Relaxed structures: Pnna SnWO4(010) on Fd-3m Si(110)

3 cells of SnWO4(010) on 4 of Si(110), with [100] along [001]; the film is strained by +2.8% and −2.4% in the plane and −0.2% along its normal. The learned potential PET-MAD placed the film on the substrate, for up to three pairs of terminations. DFT then relaxed up to 6 Å on each side of the interface, with the rest of the substrate held and the rest of the film rigid, and the same atoms of each slab alone.

The interface (8 H, 96 O, 96 Si, 24 Sn and 24 W atoms), relaxed in r2SCAN+rVV10:
248
Lattice="0 5.431 0 -15.3612 0 0 0 0 60.48" pbc="T T F"
H -15.353 2.223 6.862
H -11.513 2.223 6.862
H -7.673 2.223 6.862
H -3.832 2.223 6.862
H -13.43 4.58 6.862
H -9.589 4.58 6.862
H -5.749 4.58 6.862
H -1.909 4.58 6.862
Si -13.434 0.02 8.078
Si -9.593 0.02 8.078
Si -5.753 0.02 8.078
Si -1.913 0.02 8.078
Si -15.353 1.355 8.079
Si -11.513 1.355 8.079
Si -7.672 1.355 8.079
Si -3.832 1.355 8.079
Si -15.355 2.723 9.978
Si -11.515 2.723 9.978
Si -7.675 2.723 9.978
Si -3.834 2.723 9.978
Si -13.434 4.077 9.977
Si -9.594 4.077 9.977
Si -5.754 4.077 9.977
Si -1.913 4.077 9.977
Si -13.439 0.004 11.892
Si -9.598 0.004 11.892
Si -5.758 0.004 11.892
Si -1.918 0.004 11.892
Si -15.357 1.359 11.891
Si -11.517 1.359 11.891
Si -7.677 1.359 11.891
Si -3.836 1.359 11.891
Si -11.521 2.716 13.805
Si -7.681 2.716 13.805
Si -3.84 2.716 13.805
Si 0 2.716 13.805
Si -13.441 4.073 13.805
Si -9.601 4.073 13.805
Si -5.76 4.073 13.805
Si -1.92 4.073 13.805
Si -13.441 0 15.725
Si -9.601 0 15.725
Si -5.76 0 15.725
Si -1.92 0 15.725
Si -11.521 1.358 15.725
Si -7.681 1.358 15.725
Si -3.84 1.358 15.725
Si 0 1.358 15.725
Si -11.521 2.716 17.646
Si -7.681 2.716 17.646
Si -3.84 2.716 17.646
Si 0 2.716 17.646
Si -13.441 4.073 17.646
Si -9.601 4.073 17.646
Si -5.76 4.073 17.646
Si -1.92 4.073 17.646
Si -13.441 0 19.566
Si -9.601 0 19.566
Si -5.76 0 19.566
Si -1.92 0 19.566
Si -11.521 1.358 19.566
Si -7.681 1.358 19.566
Si -3.84 1.358 19.566
Si 0 1.358 19.566
Si -11.521 2.716 21.486
Si -7.681 2.716 21.486
Si -3.84 2.716 21.486
Si 0 2.716 21.486
Si -13.441 4.073 21.486
Si -9.601 4.073 21.486
Si -5.76 4.073 21.486
Si -1.92 4.073 21.486
Si -13.441 0 23.406
Si -9.601 0 23.406
Si -5.76 0 23.406
Si -1.92 0 23.406
Si -11.521 1.358 23.406
Si -7.681 1.358 23.406
Si -3.84 1.358 23.406
Si 0 1.358 23.406
Si -11.502 2.747 25.318
Si -7.678 2.707 25.328
Si -3.842 2.689 25.342
Si -0.023 2.717 25.328
Si -13.446 4.075 25.299
Si -9.589 4.104 25.34
Si -1.931 4.067 25.341
Si -5.762 4.064 25.362
Si -13.421 0.091 27.13
Si -3.847 1.281 27.234
Si -9.631 0.025 27.278
Si -7.658 1.378 27.265
Si -0.026 1.385 27.259
Si -11.509 1.476 27.283
Si -1.911 5.366 27.345
Si -5.774 5.354 27.361
Si -1.902 3.63 29.005
Si -13.492 4.27 29.056
Si -7.666 2.732 29.217
Si -9.63 4.104 29.237
Si -3.885 2.444 29.273
Si -15.194 2.673 29.268
Si -11.669 2.804 29.284
Si -5.632 4.036 29.387
Sn -13.336 1.045 30.614
Sn -8.682 0.755 30.682
Sn -4.372 0.461 31.184
O -9.16 2.222 31.943
O -7.569 5.077 31.879
O -2.692 5.097 31.946
O -3.812 2.268 32.036
O -13.951 2.322 32.079
O -12.755 5.18 32.053
O -5.458 0.673 33.021
O -5.935 3.487 33.142
O -0.796 3.604 33.11
O -0.474 0.879 33.153
O -10.661 0.799 33.347
O -11.075 3.561 33.262
W -14.772 2.634 33.686
W -9.695 2.558 33.695
W -4.494 2.59 33.718
W -7.021 5.199 33.681
W -1.863 5.316 33.656
W -12.167 5.322 33.798
O -8.024 1.166 34.131
O -8.451 3.87 34.099
O -2.986 1.165 34.239
O -3.409 3.904 34.234
O -13.216 1.23 34.323
O -13.653 3.951 34.257
O -5.265 2.063 35.369
O -10.258 2.181 35.445
O -0.106 2.164 35.383
O -6.261 4.848 35.362
O -1.179 4.873 35.367
O -11.439 4.851 35.503
Sn -14.887 0.212 36.59
Sn -9.767 0.212 36.59
Sn -4.647 0.212 36.59
Sn -11.975 2.925 36.596
Sn -6.855 2.925 36.596
Sn -1.735 2.925 36.596
O -11.394 1.005 37.807
O -6.274 1.005 37.807
O -1.154 1.005 37.807
O -10.351 3.726 37.809
O -5.231 3.726 37.809
O -0.11 3.726 37.809
O -13.472 2.193 38.939
O -8.351 2.193 38.939
O -3.231 2.193 38.939
O -13.393 4.907 38.942
O -8.272 4.907 38.942
O -3.152 4.907 38.942
W -12.152 0.668 39.505
W -7.031 0.668 39.505
W -1.911 0.668 39.505
W -14.711 3.384 39.505
W -9.591 3.384 39.505
W -4.47 3.384 39.505
O -10.821 2.182 40.068
O -5.701 2.182 40.068
O -0.581 2.182 40.068
O -10.924 4.898 40.071
O -5.803 4.898 40.071
O -0.683 4.898 40.071
O -12.907 1.016 41.203
O -7.786 1.016 41.203
O -2.666 1.016 41.203
O -13.958 3.721 41.203
O -8.838 3.721 41.203
O -3.717 3.721 41.203
Sn -14.536 0.216 42.417
Sn -9.415 0.216 42.417
Sn -4.295 0.216 42.417
Sn -12.325 2.929 42.416
Sn -7.205 2.929 42.416
Sn -2.084 2.929 42.416
O -13.96 2.139 43.629
O -8.839 2.139 43.629
O -3.719 2.139 43.629
O -12.908 4.844 43.63
O -7.787 4.844 43.63
O -2.667 4.844 43.63
O -10.912 0.946 44.767
O -5.792 0.946 44.767
O -0.671 0.946 44.767
O -10.837 3.66 44.769
O -5.717 3.66 44.769
O -0.596 3.66 44.769
W -14.713 2.47 45.328
W -9.593 2.47 45.328
W -4.472 2.47 45.328
W -12.153 5.184 45.33
W -7.033 5.184 45.33
W -1.912 5.184 45.33
O -13.39 0.952 45.887
O -8.27 0.952 45.887
O -3.149 0.952 45.887
O -13.481 3.669 45.893
O -8.361 3.669 45.893
O -3.24 3.669 45.893
O -10.343 2.127 47.031
O -5.223 2.127 47.031
O -0.103 2.127 47.031
O -11.402 4.85 47.029
O -6.281 4.85 47.029
O -1.161 4.85 47.029
Sn -14.887 0.212 48.238
Sn -9.767 0.212 48.238
Sn -4.647 0.212 48.238
Sn -11.975 2.925 48.245
Sn -6.855 2.925 48.245
Sn -1.735 2.925 48.245
O -10.323 3.704 49.403
O -5.203 3.704 49.403
O -0.083 3.704 49.403
O -11.401 1.003 49.457
O -6.281 1.003 49.457
O -1.161 1.003 49.457
O -13.725 1.864 50.543
O -8.605 1.864 50.543
O -3.484 1.864 50.543
O -13.228 4.603 50.58
O -8.108 4.603 50.58
O -2.987 4.603 50.58
W -12.11 0.478 51.132
W -6.989 0.478 51.132
W -1.869 0.478 51.132
W -14.71 3.238 51.102
W -9.589 3.238 51.102
W -4.469 3.238 51.102
O -11.145 2.386 51.7
O -6.024 2.386 51.7
O -0.904 2.386 51.7
O -10.686 4.984 51.65
O -5.566 4.984 51.65
O -0.445 4.984 51.65
O -12.771 0.82 52.81
O -7.65 0.82 52.81
O -2.53 0.82 52.81
O -13.955 3.392 52.767
O -8.835 3.392 52.767
O -3.714 3.392 52.767
Sn -12.205 2.661 53.63
Sn -7.084 2.661 53.63
Sn -1.964 2.661 53.63

The strained slab of Pnna SnWO4(010) alone (96 O, 24 Sn and 24 W atoms), relaxed in r2SCAN+rVV10:
144
Lattice="0 5.431 0 -15.3612 0 0 0 0 35.84" pbc="T T F"
Sn -14.66 0.484 6.733
Sn -9.54 0.483 6.733
Sn -4.421 0.483 6.733
O -14.085 2.325 7.522
O -8.965 2.325 7.522
O -3.845 2.325 7.522
O -12.891 5.2 7.556
O -7.771 5.201 7.557
O -2.651 5.2 7.557
O -10.597 0.792 8.646
O -5.477 0.791 8.647
O -0.356 0.791 8.647
O -11.029 3.634 8.659
O -5.909 3.634 8.659
O -0.788 3.634 8.659
W -14.75 2.679 9.198
W -9.63 2.679 9.198
W -4.509 2.679 9.198
W -12.159 5.351 9.237
W -7.038 5.351 9.237
W -1.918 5.351 9.237
O -13.622 3.991 9.749
O -8.502 3.991 9.749
O -3.381 3.991 9.749
O -13.134 1.302 9.784
O -8.014 1.302 9.784
O -2.894 1.302 9.784
O -10.343 2.159 10.867
O -5.222 2.159 10.867
O -0.102 2.159 10.867
O -11.415 4.884 10.927
O -6.294 4.884 10.926
O -1.173 4.884 10.926
Sn -14.887 0.24 12.094
Sn -9.767 0.24 12.094
Sn -4.646 0.24 12.094
Sn -11.975 2.953 12.1
Sn -6.855 2.953 12.1
Sn -1.734 2.953 12.1
O -11.394 1.033 13.311
O -6.274 1.033 13.311
O -1.153 1.033 13.311
O -10.351 3.754 13.313
O -5.231 3.754 13.313
O -0.11 3.754 13.313
O -13.471 2.222 14.443
O -8.351 2.222 14.443
O -3.231 2.222 14.443
O -13.393 4.935 14.446
O -8.272 4.935 14.446
O -3.152 4.935 14.446
W -12.152 0.696 15.009
W -7.031 0.696 15.009
W -1.911 0.696 15.009
W -14.711 3.413 15.009
W -9.591 3.413 15.009
W -4.47 3.413 15.009
O -10.821 2.21 15.572
O -5.701 2.21 15.572
O -0.58 2.21 15.572
O -10.924 4.926 15.575
O -5.803 4.926 15.575
O -0.683 4.926 15.575
O -12.906 1.044 16.707
O -7.786 1.044 16.707
O -2.666 1.044 16.707
O -13.958 3.75 16.707
O -8.838 3.75 16.707
O -3.717 3.75 16.707
Sn -14.535 0.244 17.921
Sn -9.415 0.244 17.921
Sn -4.295 0.244 17.921
Sn -12.325 2.957 17.92
Sn -7.205 2.957 17.92
Sn -2.084 2.957 17.92
O -13.959 2.167 19.133
O -8.839 2.167 19.133
O -3.719 2.167 19.133
O -12.908 4.872 19.134
O -7.787 4.872 19.134
O -2.667 4.872 19.134
O -10.912 0.974 20.271
O -5.791 0.974 20.271
O -0.671 0.974 20.271
O -10.837 3.688 20.273
O -5.716 3.688 20.273
O -0.596 3.688 20.273
W -14.713 2.498 20.832
W -9.592 2.498 20.832
W -4.472 2.498 20.832
W -12.153 5.212 20.834
W -7.032 5.212 20.834
W -1.912 5.212 20.834
O -13.39 0.98 21.391
O -8.269 0.98 21.391
O -3.149 0.98 21.391
O -13.481 3.697 21.397
O -8.361 3.697 21.397
O -3.24 3.697 21.397
O -10.343 2.155 22.535
O -5.223 2.155 22.535
O -0.102 2.155 22.535
O -11.402 4.878 22.533
O -6.281 4.878 22.533
O -1.161 4.878 22.533
Sn -14.887 0.24 23.742
Sn -9.767 0.24 23.742
Sn -4.646 0.24 23.742
Sn -11.975 2.953 23.749
Sn -6.855 2.953 23.749
Sn -1.734 2.953 23.749
O -10.323 3.732 24.907
O -5.203 3.732 24.907
O -0.082 3.732 24.907
O -11.401 1.031 24.961
O -6.281 1.031 24.961
O -1.16 1.031 24.961
O -13.725 1.892 26.047
O -8.604 1.892 26.047
O -3.484 1.892 26.047
O -13.228 4.631 26.084
O -8.107 4.631 26.084
O -2.987 4.631 26.084
W -12.11 0.506 26.636
W -6.989 0.506 26.636
W -1.869 0.506 26.636
W -14.71 3.266 26.606
W -9.589 3.266 26.606
W -4.469 3.266 26.606
O -11.145 2.414 27.204
O -6.024 2.414 27.204
O -0.904 2.414 27.204
O -10.686 5.012 27.154
O -5.566 5.012 27.154
O -0.445 5.012 27.154
O -12.77 0.848 28.314
O -7.65 0.848 28.314
O -2.53 0.848 28.314
O -13.955 3.42 28.272
O -8.834 3.42 28.272
O -3.714 3.42 28.272
Sn -12.204 2.689 29.134
Sn -7.084 2.689 29.134
Sn -1.964 2.689 29.134
